Relaxed structures from a DFT study of these cases:
- tricarbonyl(trimethylenemethane)ruthenium adsorbed on a full inhibitor layer of trimethoxy(propyl)silane (bound by Si(nPr)(OMe)3 + H* → SiC5H13O2* + CH4O; 2.3 per nm²) on hydroxylated monoclinic ZrO2(-111), with 4.5 bridging OH per nm²
- the reaction O-H* + Ru(tmm)(CO)3 → O-Ru(CO)3(tmm·H)* (Ru(tmm)(CO)3 = tricarbonyl(trimethylenemethane)ruthenium) at a full inhibitor layer of trimethoxy(propyl)silane (bound by Si(nPr)(OMe)3 + H* → SiC5H13O2* + CH4O; 2.3 per nm²) on hydroxylated monoclinic ZrO2(-111), with 4.5 bridging OH per nm²
- the reaction [C5H13O2Si]* + Ru(tmm)(CO)3 → [C5H13O2Si]Ru(tmm)(CO)2* + CO (Ru(tmm)(CO)3 = tricarbonyl(trimethylenemethane)ruthenium) at a full inhibitor layer of trimethoxy(propyl)silane (bound by Si(nPr)(OMe)3 + H* → SiC5H13O2* + CH4O; 2.3 per nm²) on hydroxylated monoclinic ZrO2(-111), with 4.5 bridging OH per nm²
- the reaction Ru(tmm)(CO)3 → Ru(tmm)(CO)2* + CO (Ru(tmm)(CO)3 = tricarbonyl(trimethylenemethane)ruthenium) at a full inhibitor layer of trimethoxy(propyl)silane (bound by Si(nPr)(OMe)3 + H* → SiC5H13O2* + CH4O; 2.3 per nm²) on hydroxylated monoclinic ZrO2(-111), with 4.5 bridging OH per nm²
- tricarbonyl(trimethylenemethane)ruthenium adsorbed on a full inhibitor layer of trimethoxy(propyl)silane (bound by Si(nPr)(OMe)3 + H* → SiC5H13O2* + CH4O; 2.3 per nm²), less one molecule per cell, on hydroxylated monoclinic ZrO2(-111), with 4.5 bridging OH per nm²
- the reaction O-H* + Ru(tmm)(CO)3 → O-Ru(CO)3(tmm·H)* (Ru(tmm)(CO)3 = tricarbonyl(trimethylenemethane)ruthenium) at a full inhibitor layer of trimethoxy(propyl)silane (bound by Si(nPr)(OMe)3 + H* → SiC5H13O2* + CH4O; 2.3 per nm²), less one molecule per cell, on hydroxylated monoclinic ZrO2(-111), with 4.5 bridging OH per nm²
- the reaction Ru(tmm)(CO)3 → Ru(tmm)(CO)2* + CO (Ru(tmm)(CO)3 = tricarbonyl(trimethylenemethane)ruthenium) at a full inhibitor layer of trimethoxy(propyl)silane (bound by Si(nPr)(OMe)3 + H* → SiC5H13O2* + CH4O; 2.3 per nm²), less one molecule per cell, on hydroxylated monoclinic ZrO2(-111), with 4.5 bridging OH per nm²
- the reaction [C5H13O2Si]* + Ru(tmm)(CO)3 → [C5H13O2Si]Ru(tmm)(CO)2* + CO (Ru(tmm)(CO)3 = tricarbonyl(trimethylenemethane)ruthenium) at a full inhibitor layer of trimethoxy(propyl)silane (bound by Si(nPr)(OMe)3 + H* → SiC5H13O2* + CH4O; 2.3 per nm²), less one molecule per cell, on hydroxylated monoclinic ZrO2(-111), with 4.5 bridging OH per nm²

They can include metastable forms and reference structures, such as a clean host or a free molecule. Learned potentials proposed many of the starting structures, and made any amorphous part.

A slab (C17H42O85RuSi2Zr36), relaxed in r2SCAN+rVV10 with the first 45 atoms held:
183
Lattice="11.9703 0 0 -4.9808 11.1149 0 0 0 32.5" pbc="T T F"
H 0.136 2.003 6.001
H 6.455 5.707 6.001
H 0.808 9.414 6
H 7.439 2.711 6.131
H 1.79 6.416 6.131
H -3.862 10.115 6.135
O -0.314 2.757 6.399
O 6.005 6.461 6.4
O 0.357 10.167 6.4
O 7.946 3.331 6.665
O 2.297 7.037 6.664
O -3.355 10.739 6.665
O 10.665 0.424 7.316
O 5.014 4.129 7.315
O -0.636 7.834 7.316
O 4.149 0.677 7.63
O 8.146 0.699 7.563
Zr 9.684 2.355 7.648
O -1.501 4.382 7.631
O 2.496 4.404 7.561
Zr 4.033 6.059 7.648
O -3.155 8.109 7.562
O 4.819 8.087 7.63
Zr -1.617 9.764 7.648
Zr 3.741 2.632 8.046
Zr -1.91 6.337 8.046
Zr 4.411 10.042 8.046
Zr 6.226 0.108 8.101
Zr 0.575 3.813 8.1
Zr 6.894 7.518 8.101
O 1.751 2.014 8.175
O 8.07 5.719 8.178
O 2.42 9.424 8.178
Zr 0.501 0.4 8.405
Zr 6.821 4.106 8.405
Zr 1.17 7.811 8.405
O 5.89 2.14 8.743
O 0.24 5.845 8.743
O 6.559 9.55 8.743
O -0.659 2.231 9.026
O 5.661 5.936 9.027
O 0.01 9.641 9.027
O 8.57 3.07 9.241
O 2.919 6.775 9.241
O -2.731 10.48 9.241
O 3.782 3.003 9.993
O -1.861 6.706 9.985
O 4.461 10.41 9.988
O 6.674 0.176 10.317
O 1.019 3.865 10.308
O 7.349 7.581 10.31
O 0.258 0.325 10.543
O 6.572 4.017 10.536
O 0.917 7.735 10.539
Zr 5.542 2.036 10.853
Zr -0.092 5.735 10.861
Zr 6.213 9.44 10.862
O 4.253 0.472 11.102
O -1.399 4.165 11.092
Zr 6.06 6.025 11.116
O 4.92 7.874 11.095
Zr -0.261 2.326 11.161
Zr 0.409 9.734 11.157
Zr 8.626 3.528 11.264
Zr 2.953 7.226 11.282
Zr -2.681 10.954 11.266
O 9.74 1.731 11.399
O 4.098 5.441 11.388
O -1.565 9.149 11.397
Zr 8.45 0.148 11.588
Zr 2.768 3.893 11.603
Zr -2.85 7.564 11.579
O 1.805 1.869 11.922
O 8.133 5.544 11.904
O 2.477 9.264 11.914
O 1.643 5.681 12.031
O 7.292 1.975 12.08
O -4.001 9.398 12.063
O 4.569 3.013 12.438
O -1.07 6.671 12.444
O 5.253 10.389 12.443
O 6.118 6.432 13.137
O -0.241 2.718 13.201
O 0.406 10.08 13.191
O 8.928 3.571 13.495
O 3.246 7.273 13.492
O -2.375 11.028 13.499
O 8.163 0.045 13.703
O 2.462 3.784 13.739
O -3.161 7.473 13.682
Zr 7.836 5.451 14.034
Zr 2.172 9.148 14.049
Zr 1.517 1.764 14.055
Zr 7.65 2.025 14.331
Zr -3.651 9.452 14.31
O 5.685 1.495 14.433
Zr 4.544 3.314 14.401
Zr -1.079 6.988 14.449
O 0.257 0.168 14.5
O 6.6 3.88 14.51
O 0.919 7.599 14.489
O 6.358 8.87 14.46
Zr 5.217 10.64 14.472
O 0.057 5.178 14.614
Zr 2.062 5.752 14.598
Zr 5.055 7.238 14.617
Zr -1.275 3.628 14.737
Zr -0.578 11.043 14.73
O 4.221 5.319 14.948
O -1.551 9.064 15.037
O 9.773 1.628 15.078
O 3.302 1.763 15.147
O -2.368 5.446 15.067
O 3.971 9.057 15.138
O 0.462 2.687 15.734
O 6.792 6.469 15.717
O 1.236 10.225 15.662
H 7.329 7.205 16.07
H 1.776 10.94 16.061
O 7.677 1.438 16.33
O -3.608 8.981 16.314
H 0.253 2.018 16.395
O 2.138 5.891 16.522
O 10.184 0.042 16.699
O -1.194 7.463 16.698
Si 9.238 1.532 16.831
O 9.71 3.255 16.764
Si -2.045 8.975 16.827
O -1.267 10.551 16.804
O 5.001 3.41 16.997
H 1.746 7.848 17.032
H 8.981 5.14 17.104
H 6.096 9.388 17.191
H -0.505 5.626 17.263
H 2.953 9.073 17.33
C 4.178 4.128 17.364
H 4.99 0.854 17.555
C 9.02 4.184 17.616
H 4.732 7.396 17.578
C -0.75 6.583 17.724
C 5.657 10.247 17.699
H 8.001 3.833 17.794
C 2.242 8.415 17.825
C 4.132 0.264 17.885
H 3.323 0.939 18.178
H 0.157 6.976 18.171
Ru 2.939 5.203 18.284
H 1.492 9.01 18.348
H 6.445 10.706 18.3
H 4.843 9.925 18.351
C 1.473 3.949 18.45
H -1.51 6.441 18.49
C 4.248 7.006 18.467
H 8.531 7.007 18.479
H 9.546 4.29 18.566
H 2.848 10.804 18.635
C 9.115 1.436 18.741
O 0.634 3.206 18.661
C -2.366 8.9 18.708
H -0.545 10.774 18.739
C 2.939 7.486 18.761
H 7.52 8.381 18.77
H 6.996 1.173 18.966
C -3.502 7.928 19.07
H -2.658 9.896 19.064
C 7.907 0.616 19.208
H 10.029 1.006 19.164
H 9.042 2.419 19.204
H 4.939 6.777 19.271
H -1.466 8.645 19.285
C 2.218 6.887 19.801
C 3.706 4.54 19.866
H 1.179 7.159 19.938
C 8.429 7.574 20.552
C 7.937 0.287 20.695
H 2.717 6.535 20.695
O 4.196 4.114 20.81
H 7.595 6.909 20.792
H -2.619 7.072 20.859
H 3.837 10.802 20.944
H 2.071 10.839 21.006
H -3.641 8.473 21.165
H 7.983 1.198 21.297

A slab (C17H42O85RuSi2Zr36), relaxed in r2SCAN+rVV10 with the first 45 atoms held:
183
Lattice="11.9703 0 0 -4.9808 11.1149 0 0 0 32.5" pbc="T T F"
H 0.136 2.003 6.001
H 6.455 5.707 6.001
H 0.808 9.414 6
H 7.439 2.711 6.131
H 1.79 6.416 6.131
H -3.862 10.115 6.135
O -0.314 2.757 6.399
O 6.005 6.461 6.4
O 0.357 10.167 6.4
O 7.946 3.331 6.665
O 2.297 7.037 6.664
O -3.355 10.739 6.665
O 10.665 0.424 7.316
O 5.014 4.129 7.315
O -0.636 7.834 7.316
O 4.149 0.677 7.63
O 8.146 0.699 7.563
Zr 9.684 2.355 7.648
O -1.501 4.382 7.631
O 2.496 4.404 7.561
Zr 4.033 6.059 7.648
O -3.155 8.109 7.562
O 4.819 8.087 7.63
Zr -1.617 9.764 7.648
Zr 3.741 2.632 8.046
Zr -1.91 6.337 8.046
Zr 4.411 10.042 8.046
Zr 6.226 0.108 8.101
Zr 0.575 3.813 8.1
Zr 6.894 7.518 8.101
O 1.751 2.014 8.175
O 8.07 5.719 8.178
O 2.42 9.424 8.178
Zr 0.501 0.4 8.405
Zr 6.821 4.106 8.405
Zr 1.17 7.811 8.405
O 5.89 2.14 8.743
O 0.24 5.845 8.743
O 6.559 9.55 8.743
O -0.659 2.231 9.026
O 5.661 5.936 9.027
O 0.01 9.641 9.027
O 8.57 3.07 9.241
O 2.919 6.775 9.241
O -2.731 10.48 9.241
O 3.782 3.003 9.992
O -1.86 6.706 9.985
O 4.461 10.41 9.988
O 6.674 0.176 10.318
O 1.019 3.865 10.308
O 7.349 7.582 10.31
O 0.258 0.325 10.542
O 6.572 4.017 10.536
O 0.918 7.735 10.539
Zr 5.542 2.036 10.852
Zr -0.092 5.735 10.861
Zr 6.212 9.44 10.862
O 4.253 0.472 11.102
O -1.399 4.165 11.093
Zr 6.06 6.025 11.116
O 4.92 7.874 11.095
Zr -0.261 2.326 11.161
Zr 0.409 9.734 11.157
Zr 8.626 3.528 11.264
Zr 2.953 7.226 11.283
Zr -2.681 10.954 11.266
O 9.74 1.731 11.399
O 4.098 5.441 11.388
O -1.565 9.15 11.397
Zr 8.45 0.148 11.588
Zr 2.768 3.893 11.603
Zr -2.85 7.565 11.578
O 1.805 1.868 11.922
O 8.133 5.544 11.904
O 2.477 9.264 11.915
O 1.643 5.681 12.031
O 7.292 1.975 12.08
O -4.001 9.398 12.063
O 4.569 3.012 12.437
O -1.069 6.671 12.444
O 5.253 10.389 12.443
O 6.119 6.433 13.136
O -0.241 2.717 13.201
O 0.406 10.08 13.191
O 8.928 3.571 13.495
O 3.246 7.272 13.492
O -2.375 11.027 13.499
O 8.163 0.045 13.704
O 2.462 3.784 13.738
O -3.161 7.473 13.682
Zr 7.837 5.451 14.033
Zr 2.173 9.148 14.049
Zr 1.517 1.763 14.056
Zr 7.65 2.025 14.331
Zr -3.65 9.452 14.31
O 5.685 1.495 14.434
Zr 4.545 3.314 14.4
Zr -1.078 6.988 14.448
O 0.257 0.168 14.501
O 6.6 3.88 14.508
O 0.919 7.6 14.489
O 6.358 8.87 14.461
Zr 5.218 10.641 14.472
O 0.057 5.179 14.613
Zr 2.062 5.752 14.598
Zr 5.055 7.238 14.617
Zr -1.275 3.629 14.736
Zr -0.577 11.043 14.731
O 4.221 5.318 14.947
O -1.55 9.064 15.037
O 9.771 1.63 15.077
O 3.302 1.763 15.147
O -2.368 5.446 15.066
O 3.972 9.057 15.137
O 0.463 2.689 15.732
O 6.793 6.469 15.717
O 1.236 10.225 15.663
H 7.33 7.203 16.07
H 1.776 10.939 16.063
O 7.677 1.441 16.332
O -3.607 8.978 16.313
H 0.261 2.031 16.406
O 2.141 5.893 16.521
O 10.184 0.044 16.7
O -1.194 7.462 16.699
Si 9.239 1.535 16.831
O 9.716 3.257 16.764
Si -2.045 8.974 16.828
O -1.267 10.55 16.803
O 5.008 3.41 16.995
H 1.743 7.847 17.034
H 9 5.146 17.109
H 6.127 9.405 17.191
H -0.524 5.618 17.267
H 2.96 9.065 17.318
C 4.187 4.131 17.36
H 4.987 0.857 17.555
C 9.03 4.188 17.618
H 4.743 7.406 17.586
C -0.745 6.584 17.724
C 5.68 10.261 17.699
H 8.008 3.845 17.791
C 2.248 8.415 17.821
C 4.13 0.265 17.884
H 0.177 6.965 18.149
H 3.32 0.94 18.176
Ru 2.946 5.205 18.282
H 1.505 9.018 18.344
H 6.469 10.734 18.288
C 1.486 3.947 18.448
H 4.88 9.931 18.363
H -1.492 6.459 18.505
C 4.254 7.012 18.47
H 8.544 6.998 18.506
H 9.554 4.286 18.569
H 2.923 10.759 18.612
C 9.12 1.437 18.739
O 0.648 3.202 18.658
H 7.521 8.374 18.749
C -2.368 8.903 18.708
H -0.547 10.777 18.739
C 2.943 7.487 18.759
H 7.018 1.084 18.994
C -3.503 7.933 19.074
H -2.663 9.9 19.058
C 7.955 0.558 19.207
H 10.056 1.053 19.159
H 8.999 2.416 19.202
H 4.941 6.78 19.277
H -1.469 8.652 19.288
C 2.219 6.882 19.794
C 3.712 4.544 19.864
H 1.178 7.15 19.927
C 8.405 7.614 20.563
C 8.025 0.192 20.684
H 2.715 6.535 20.691
O 4.206 4.112 20.804
H 7.572 6.949 20.805
H -2.644 7.128 20.898
H 3.955 10.741 20.901
H 2.191 10.698 20.994
H -3.682 8.528 21.152
H 8.042 1.088 21.31

A slab (C17H42O85RuSi2Zr36), relaxed in r2SCAN+rVV10 with the first 45 atoms held:
183
Lattice="11.9703 0 0 -4.9808 11.1149 0 0 0 32.5" pbc="T T F"
H 0.136 2.003 6.001
H 6.455 5.707 6.001
H 0.808 9.414 6
H 7.439 2.711 6.131
H 1.79 6.416 6.131
H -3.862 10.115 6.135
O -0.314 2.757 6.399
O 6.005 6.461 6.4
O 0.357 10.167 6.4
O 7.946 3.331 6.665
O 2.297 7.037 6.664
O -3.355 10.739 6.665
O 10.665 0.424 7.316
O 5.014 4.129 7.315
O -0.636 7.834 7.316
O 4.149 0.677 7.63
O 8.146 0.699 7.563
Zr 9.684 2.355 7.648
O -1.501 4.382 7.631
O 2.496 4.404 7.561
Zr 4.033 6.059 7.648
O -3.155 8.109 7.562
O 4.819 8.087 7.63
Zr -1.617 9.764 7.648
Zr 3.741 2.632 8.046
Zr -1.91 6.337 8.046
Zr 4.411 10.042 8.046
Zr 6.226 0.108 8.101
Zr 0.575 3.813 8.1
Zr 6.894 7.518 8.101
O 1.751 2.014 8.175
O 8.07 5.719 8.178
O 2.42 9.424 8.178
Zr 0.501 0.4 8.405
Zr 6.821 4.106 8.405
Zr 1.17 7.811 8.405
O 5.89 2.14 8.743
O 0.24 5.845 8.743
O 6.559 9.55 8.743
O -0.659 2.231 9.026
O 5.661 5.936 9.027
O 0.01 9.641 9.027
O 8.57 3.07 9.241
O 2.919 6.775 9.241
O -2.731 10.48 9.241
O 3.785 2.986 9.987
O -1.861 6.693 9.991
O 4.458 10.401 9.989
O 6.672 0.17 10.314
O 1.019 3.884 10.314
O 7.343 7.583 10.318
O 0.252 0.319 10.54
O 6.568 4.019 10.536
O 0.92 7.727 10.54
Zr 5.556 2.025 10.845
Zr -0.107 5.743 10.866
Zr 6.213 9.446 10.866
O 4.257 0.47 11.112
O -1.396 4.17 11.108
Zr 6.054 6.027 11.143
O 4.92 7.874 11.096
Zr -0.267 2.32 11.163
Zr 0.405 9.731 11.161
Zr 8.62 3.533 11.269
Zr 2.966 7.243 11.273
Zr -2.682 10.955 11.269
O 9.735 1.733 11.387
O 4.078 5.44 11.376
O -1.57 9.15 11.384
Zr 8.451 0.146 11.591
Zr 2.772 3.869 11.566
Zr -2.853 7.564 11.585
O 1.796 1.862 11.908
O 8.121 5.551 11.901
O 2.469 9.262 11.912
O 7.293 1.976 12.065
O 1.634 5.688 12.095
O -4.001 9.396 12.071
O 4.58 3.019 12.418
O -1.056 6.702 12.45
O 5.253 10.397 12.443
O -0.266 2.665 13.203
O 6.068 6.389 13.175
O 0.395 10.05 13.199
O 8.907 3.581 13.491
O 3.254 7.276 13.479
O -2.38 11.034 13.499
O 8.138 0.04 13.691
O 2.461 3.759 13.668
O -3.172 7.449 13.677
Zr 7.831 5.443 14.046
Zr 1.491 1.751 14.071
Zr 2.161 9.144 14.061
Zr 7.642 2.025 14.324
Zr -3.656 9.442 14.307
O 5.665 1.484 14.411
Zr 4.543 3.307 14.372
Zr 2.031 5.723 14.351
O 0.25 0.156 14.503
O 6.568 3.872 14.537
O 0.044 5.182 14.526
Zr -1.104 6.977 14.472
O 6.342 8.864 14.47
Zr 5.201 10.65 14.483
O 0.948 7.552 14.579
Zr 5.061 7.258 14.713
Zr -0.595 11.033 14.732
Zr -1.267 3.601 14.75
O 9.737 1.636 15.029
O 4.116 5.327 14.976
O -1.572 9.066 14.982
O 3.301 1.791 15.145
O -2.363 5.425 15.1
O 3.947 9.081 15.102
O 0.524 2.752 15.704
O 6.845 6.436 15.681
O 1.219 10.198 15.679
H 1.049 3.465 16.131
H 7.362 7.137 16.12
H 1.762 10.894 16.1
O 7.673 1.473 16.3
H 2.931 4.762 16.315
O -3.602 8.897 16.291
O 2.003 5.04 16.433
O 10.183 0.074 16.698
O -1.151 7.503 16.713
Si 9.232 1.526 16.841
O 9.888 3.156 16.792
Si -2.06 8.967 16.841
O -1.296 10.535 16.784
H 3.967 2.973 17.181
O 4.763 7.443 17.187
H 0.3 6.189 17.33
H 6.491 9.698 17.265
H 4.894 0.905 17.525
H -1.727 5.05 17.474
C -0.159 7.116 17.667
H 0.617 7.884 17.724
C 5.896 10.48 17.733
H 5.443 3.88 17.837
C 4.094 6.676 17.762
C 4.16 0.187 17.895
C 4.394 3.626 17.941
C 9.871 4.106 17.863
H 8.85 4.261 18.215
H 11.554 0.046 18.252
H 3.337 0.726 18.365
H 5.198 10.041 18.446
H 3.182 10.464 18.404
H 1.931 2.736 18.52
Ru 3.052 5.344 18.496
H -0.607 6.97 18.65
H 7.724 7.817 18.566
H -0.334 10.654 18.623
H 6.942 0.552 18.688
C 8.917 1.382 18.706
H -1.469 3.762 18.685
C -2.397 8.914 18.708
H -2.847 6.793 18.757
C 7.937 0.235 19.01
H -2.913 9.845 18.976
H 8.471 2.304 19.091
C -3.294 7.734 19.1
C 3.805 3.566 19.242
H 9.841 1.246 19.282
C 2.401 3.333 19.296
H -1.493 8.897 19.327
C 1.99 6.45 19.591
C 4.264 4.612 20.126
H 5.305 4.909 20.072
H 1.898 3.368 20.254
O 1.468 7.105 20.382
C 2.921 10.958 20.482
C 8.418 7.653 20.6
H 2.191 10.169 20.675
H 3.897 10.594 20.813
H 7.768 6.812 20.855
H 7.94 8.567 20.961
H 7.645 0.703 21.107
H 3.806 4.701 21.104
H -2.616 7.534 21.151
O -2.309 5.652 25.961
C 9.812 4.584 26.285

A slab (C16H42O84RuSi2Zr36), relaxed in r2SCAN+rVV10 with the first 45 atoms held:
181
Lattice="11.9703 0 0 -4.9808 11.1149 0 0 0 32.5" pbc="T T F"
H 0.136 2.003 6.001
H 6.455 5.707 6.001
H 0.808 9.414 6
H 7.439 2.711 6.131
H 1.79 6.416 6.131
H -3.862 10.115 6.135
O -0.314 2.757 6.399
O 6.005 6.461 6.4
O 0.357 10.167 6.4
O 7.946 3.331 6.665
O 2.297 7.037 6.664
O -3.355 10.739 6.665
O 10.665 0.424 7.316
O 5.014 4.129 7.315
O -0.636 7.834 7.316
O 4.149 0.677 7.63
O 8.146 0.699 7.563
Zr 9.684 2.355 7.648
O -1.501 4.382 7.631
O 2.496 4.404 7.561
Zr 4.033 6.059 7.648
O -3.155 8.109 7.562
O 4.819 8.087 7.63
Zr -1.617 9.764 7.648
Zr 3.741 2.632 8.046
Zr -1.91 6.337 8.046
Zr 4.411 10.042 8.046
Zr 6.226 0.108 8.101
Zr 0.575 3.813 8.1
Zr 6.894 7.518 8.101
O 1.751 2.014 8.175
O 8.07 5.719 8.178
O 2.42 9.424 8.178
Zr 0.501 0.4 8.405
Zr 6.821 4.106 8.405
Zr 1.17 7.811 8.405
O 5.89 2.14 8.743
O 0.24 5.845 8.743
O 6.559 9.55 8.743
O -0.659 2.231 9.026
O 5.661 5.936 9.027
O 0.01 9.641 9.027
O 8.57 3.07 9.241
O 2.919 6.775 9.241
O -2.731 10.48 9.241
O 3.785 2.986 9.986
O -1.861 6.693 9.991
O 4.458 10.4 9.989
O 6.673 0.17 10.314
O 1.019 3.884 10.314
O 7.343 7.583 10.319
O 0.252 0.319 10.54
O 6.568 4.019 10.536
O 0.92 7.727 10.541
Zr 5.557 2.025 10.845
Zr -0.107 5.744 10.867
Zr 6.213 9.446 10.866
O 4.257 0.47 11.112
O -1.396 4.17 11.109
Zr 6.055 6.027 11.143
O 4.92 7.874 11.096
Zr -0.267 2.32 11.163
Zr 0.405 9.731 11.161
Zr 8.62 3.533 11.269
Zr 2.966 7.243 11.273
Zr -2.682 10.955 11.269
O 9.735 1.732 11.387
O 4.077 5.44 11.376
O -1.57 9.15 11.384
Zr 8.451 0.146 11.591
Zr 2.771 3.869 11.565
Zr -2.853 7.564 11.585
O 1.796 1.861 11.908
O 8.121 5.551 11.901
O 2.469 9.262 11.913
O 7.293 1.976 12.065
O 1.634 5.688 12.095
O -4 9.397 12.071
O 4.581 3.018 12.418
O -1.056 6.703 12.45
O 5.253 10.397 12.444
O -0.266 2.664 13.203
O 6.068 6.387 13.176
O 0.395 10.049 13.2
O 8.907 3.581 13.491
O 3.255 7.275 13.479
O -2.379 11.035 13.501
O 8.138 0.04 13.692
O 2.461 3.758 13.667
O -3.173 7.449 13.677
Zr 7.831 5.443 14.047
Zr 1.491 1.751 14.072
Zr 2.161 9.143 14.061
Zr 7.642 2.025 14.324
Zr -3.657 9.442 14.307
O 5.665 1.483 14.41
Zr 4.543 3.307 14.37
Zr 2.031 5.722 14.351
O 0.25 0.155 14.503
O 6.567 3.871 14.537
O 0.044 5.182 14.524
Zr -1.105 6.977 14.472
O 6.342 8.863 14.469
Zr 5.2 10.651 14.483
O 0.949 7.551 14.58
Zr 5.06 7.258 14.714
Zr -0.595 11.032 14.732
Zr -1.266 3.601 14.75
O 9.737 1.635 15.03
O 4.114 5.325 14.978
O -1.573 9.065 14.982
O 3.302 1.793 15.147
O -2.362 5.425 15.1
O 3.947 9.08 15.102
O 0.525 2.754 15.703
O 6.845 6.436 15.681
O 1.218 10.197 15.68
H 1.05 3.469 16.129
H 7.363 7.138 16.118
H 1.761 10.892 16.102
O 7.674 1.476 16.301
H 2.924 4.754 16.319
O -3.604 8.895 16.291
O 1.998 5.037 16.435
O 10.181 0.073 16.699
O -1.153 7.503 16.715
Si 9.232 1.527 16.842
O 9.892 3.155 16.793
Si -2.062 8.966 16.842
O -1.299 10.534 16.785
H 3.938 2.966 17.209
O 4.763 7.438 17.185
H 0.307 6.198 17.333
H 6.485 9.693 17.266
H 4.885 0.91 17.524
H -1.696 5.043 17.476
C -0.153 7.127 17.665
H 0.623 7.897 17.71
C 5.887 10.473 17.735
C 4.089 6.674 17.76
C 4.159 0.185 17.896
H 5.423 3.866 17.853
C 9.894 4.102 17.866
C 4.372 3.62 17.962
H 8.877 4.269 18.225
H 11.543 0.037 18.261
H 3.335 0.716 18.374
H 5.185 10.031 18.44
H 3.172 10.47 18.413
Ru 3.044 5.351 18.502
H 1.908 2.745 18.565
H 7.735 7.793 18.55
H -0.324 10.653 18.617
H 6.938 0.567 18.688
C 8.917 1.386 18.708
H -1.445 3.75 18.683
H -0.593 6.988 18.652
C -2.402 8.916 18.709
H -2.827 6.791 18.787
C 7.93 0.246 19.014
H -2.927 9.845 18.97
H 8.477 2.312 19.09
C -3.293 7.732 19.104
H 9.84 1.245 19.283
C 2.384 3.352 19.329
C 3.788 3.577 19.266
H -1.5 8.909 19.332
C 1.991 6.473 19.592
C 4.258 4.63 20.136
H 5.299 4.922 20.071
H 1.887 3.404 20.29
O 1.48 7.139 20.38
C 2.908 10.977 20.488
C 8.39 7.673 20.599
H 2.171 10.195 20.684
H 3.881 10.607 20.823
H 7.744 6.83 20.855
H 7.893 8.587 20.934
H 7.638 0.727 21.107
H 3.806 4.734 21.115
H -2.656 7.574 21.173
